Relaxed structures: Pn-3m SiC2N4(111) on Fddd RuAl2(001)

1 cell of SiC2N4(111) on 4 of RuAl2(001), with [10-1] along [110]; the film is strained by +0.1% and −2.1% in the plane and −0.8% along its normal. The learned potential PET-MAD placed the film on the substrate, for up to three pairs of terminations. DFT then relaxed up to 6 Å on each side of the interface, with the rest of the substrate held and the rest of the film rigid, and the same atoms of each slab alone.

The interface (88 Al, 20 C, 40 N, 44 Ru and 10 Si atoms), relaxed in r2SCAN+rVV10:
202
Lattice="9.2459 0 0 4.4688 8.0941 0 0 0 53.76" pbc="T T F"
Al 3.486 0.654 6.774
Al 8.109 0.654 6.774
Al 3.365 3.387 6.771
Al 7.988 3.387 6.771
Al 5.72 4.701 6.774
Al 10.343 4.701 6.774
Al 5.599 7.434 6.771
Al 10.222 7.434 6.771
Ru 1.117 2.02 6.973
Ru 5.74 2.02 6.973
Ru 3.351 6.067 6.973
Ru 7.974 6.067 6.973
Al 2.26 1.321 9.041
Al 6.883 1.321 9.041
Al 4.587 2.719 9.039
Al 9.21 2.719 9.039
Al 4.494 5.368 9.041
Al 9.117 5.368 9.041
Al 6.821 6.766 9.039
Al 11.444 6.766 9.039
Ru 2.232 4.043 9.117
Ru 6.855 4.043 9.117
Ru 4.466 8.09 9.117
Ru 9.089 8.09 9.117
Al 4.566 1.334 11.246
Al 9.189 1.334 11.246
Al 2.29 2.709 11.245
Al 6.913 2.709 11.245
Al 6.8 5.381 11.246
Al 11.423 5.381 11.246
Al 4.525 6.756 11.245
Al 9.148 6.756 11.245
Ru 4.545 4.045 11.275
Ru 9.168 4.045 11.275
Ru 6.779 8.092 11.275
Ru 11.402 8.092 11.275
Al 1.172 0.692 13.436
Al 5.795 0.692 13.436
Ru 3.429 2.024 13.436
Ru 8.052 2.024 13.436
Al 5.686 3.356 13.436
Al 10.309 3.356 13.436
Al 3.406 4.739 13.436
Al 8.029 4.739 13.436
Ru 5.663 6.071 13.436
Ru 10.286 6.071 13.436
Al 7.92 7.403 13.436
Al 12.543 7.403 13.436
Al 3.483 0.692 15.629
Al 8.106 0.692 15.629
Ru 1.117 2.024 15.629
Ru 5.74 2.024 15.629
Al 3.374 3.356 15.629
Al 7.997 3.356 15.629
Al 5.718 4.739 15.629
Al 10.341 4.739 15.629
Ru 3.352 6.071 15.629
Ru 7.975 6.071 15.629
Al 5.609 7.403 15.629
Al 10.232 7.403 15.629
Ru 0 0 17.822
Ru 4.623 0 17.822
Al 2.257 1.332 17.822
Al 6.88 1.332 17.822
Al 4.6 2.715 17.822
Al 9.223 2.715 17.822
Ru 2.234 4.047 17.822
Ru 6.857 4.047 17.822
Al 4.492 5.379 17.822
Al 9.114 5.379 17.822
Al 6.835 6.762 17.822
Al 11.458 6.762 17.822
Ru 2.312 0 20.015
Ru 6.934 0 20.015
Al 4.569 1.332 20.015
Al 9.191 1.332 20.015
Al 2.289 2.715 20.015
Al 6.912 2.715 20.015
Ru 4.546 4.047 20.015
Ru 9.169 4.047 20.015
Al 6.803 5.379 20.015
Al 11.426 5.379 20.015
Al 4.523 6.762 20.015
Al 9.146 6.762 20.015
Al 1.172 0.692 22.209
Al 5.795 0.692 22.209
Ru 3.429 2.024 22.209
Ru 8.052 2.024 22.209
Al 5.686 3.356 22.209
Al 10.309 3.356 22.209
Al 3.406 4.739 22.209
Al 8.029 4.739 22.209
Ru 5.663 6.071 22.209
Ru 10.286 6.071 22.209
Al 7.92 7.403 22.209
Al 12.543 7.403 22.209
Al 3.483 0.694 24.413
Al 8.107 0.692 24.399
Ru 1.118 2.024 24.394
Ru 5.745 2.028 24.393
Al 3.373 3.357 24.408
Al 7.982 3.361 24.398
Al 5.704 4.743 24.421
Al 10.341 4.736 24.416
Ru 3.354 6.064 24.393
Ru 7.976 6.068 24.399
Al 5.602 7.402 24.391
Al 10.241 7.399 24.404
Ru 4.655 0.016 26.574
Al 2.263 1.369 26.637
Al 6.895 1.359 26.594
Al 4.601 2.723 26.616
Al 9.241 2.739 26.571
Ru 2.249 4.057 26.594
Ru 6.839 4.051 26.614
Al 9.126 5.421 26.62
Al 6.837 6.762 26.577
Al 11.47 6.756 26.612
Ru 4.463 8.075 26.567
Al 4.487 5.385 26.654
Al 9.249 1.3 28.744
Ru 9.229 4.054 28.672
Ru 6.777 8.053 28.684
Ru 6.968 0.096 28.819
Al 4.553 1.291 28.807
Al 6.874 2.737 28.841
Ru 4.466 3.986 28.834
Al 6.798 5.426 28.831
Al 11.444 5.352 28.874
Al 4.447 6.789 28.903
Al 9.153 6.811 28.872
Al 2.187 2.709 28.993
N 7.578 4.057 30.186
Si 7.389 0.574 31.085
N 4.479 3.32 31.342
C 7.725 4.524 31.318
N 1.814 2.516 31.433
N 8.923 1.377 31.567
C 9.971 1.948 31.584
C 5.381 2.5 31.626
N 6.279 1.751 31.864
N 11.854 7.368 32.245
Si 3.018 3.377 32.28
C 11.848 6.168 32.333
N 7.833 5.103 32.36
N 11.788 4.968 32.521
N 3.325 2.562 33.732
Si 7.841 5.21 34.055
N 9.038 6.292 34.532
N 8.173 3.669 34.645
N 6.333 5.762 34.572
C 3.283 2.535 34.938
C 7.917 2.527 34.938
C 10.136 6.58 34.943
C 5.525 6.577 34.951
N 7.636 1.418 35.32
N 4.743 7.404 35.348
N 11.242 6.828 35.356
Si 12.445 7.929 35.862
N 3.257 2.507 36.138
N 12.453 7.947 37.538
Si 3.26 2.522 37.814
N 3.606 0.936 38.346
N 1.715 3.041 38.332
N 4.455 3.635 38.332
C 5.564 3.882 38.748
C 7.814 7.923 38.742
C 12.426 7.931 38.743
C 10.199 3.879 38.755
N 7.534 6.814 39.124
N 6.671 4.13 39.16
N 9.417 4.706 39.153
Si 7.873 5.231 39.666
N 12.4 7.903 39.942
N 7.881 5.249 41.342
Si 12.403 7.918 41.618
N 6.389 0.343 42.136
N 9.129 0.937 42.136
N 3.503 6.332 42.15
C 3.243 5.225 42.546
C 7.855 5.233 42.547
C 0.993 1.184 42.552
C 5.627 1.181 42.559
N 2.094 1.493 42.918
N 4.821 1.99 42.936
N 3.008 4.092 42.866
Si 3.309 2.541 43.53
N 7.841 5.252 43.755
N 3.266 2.714 45.181
Si 7.728 4.788 45.327
N 7.117 0.741 45.537
C 7.329 1.952 45.545
N 7.444 3.128 45.553
Si 12.31 7.391 45.777
C 10.267 5.64 46.012
N 11.434 6.025 45.96
C 5.558 6.43 46.003
N 4.699 7.319 45.983
C 3.893 2.152 46.145
N 9.19 5.162 46.134
N 6.444 5.643 46.074
N 4.445 1.688 47.093

The strained slab of Pn-3m SiC2N4(111) alone (20 C, 40 N and 10 Si atoms), relaxed in r2SCAN+rVV10:
70
Lattice="9.2459 0 0 4.4688 8.0941 0 0 0 30.24" pbc="T T F"
N 8.184 2.885 7.147
N 3.741 1.847 7.156
C 4.827 1.352 7.275
N 5.943 0.893 7.359
N 11.065 6.322 7.415
C 11.22 5.126 7.596
Si 11.54 7.861 7.63
C 8.061 3.911 7.723
N 11.316 3.951 7.72
N 8.602 0.022 8.078
C 9.535 0.812 8.186
Si 2.61 2.451 8.276
N 7.954 5.043 8.318
N 1.315 1.376 8.373
N 3.382 2.592 9.744
Si 7.877 5.199 9.963
N 9.07 6.3 10.55
N 6.389 5.804 10.574
N 8.185 3.688 10.721
C 3.314 2.539 10.953
C 7.948 2.531 10.953
C 5.556 6.581 10.966
C 10.166 6.584 10.958
N 7.667 1.423 11.335
N 11.273 6.832 11.371
N 4.773 7.408 11.363
Si 12.476 7.933 11.877
N 3.288 2.511 12.153
N 12.484 7.951 13.553
Si 3.291 2.526 13.829
N 1.746 3.046 14.347
N 4.486 3.64 14.347
N 3.637 0.941 14.361
C 5.595 3.886 14.763
C 10.23 3.883 14.77
C 7.845 7.927 14.757
C 12.457 7.936 14.758
N 7.565 6.819 15.139
N 6.701 4.134 15.175
N 9.448 4.71 15.168
Si 7.904 5.235 15.681
N 12.431 7.907 15.957
N 7.912 5.253 17.357
Si 12.434 7.923 17.633
N 6.42 0.347 18.151
N 9.16 0.941 18.151
N 3.534 6.337 18.165
C 1.023 1.188 18.567
C 5.658 1.185 18.574
C 3.274 5.229 18.561
C 7.885 5.237 18.562
N 2.125 1.498 18.933
N 3.038 4.096 18.881
N 4.852 1.994 18.951
Si 3.34 2.545 19.545
N 7.871 5.256 19.769
N 3.296 2.719 21.195
Si 7.759 4.792 21.342
N 7.148 0.745 21.552
C 7.359 1.956 21.56
N 7.475 3.132 21.568
Si 12.341 7.395 21.792
C 10.297 5.644 22.027
N 11.465 6.029 21.975
C 5.589 6.434 22.018
N 4.73 7.323 21.998
N 9.221 5.166 22.149
N 6.475 5.647 22.088
C 3.923 2.156 22.16
N 4.476 1.693 23.108
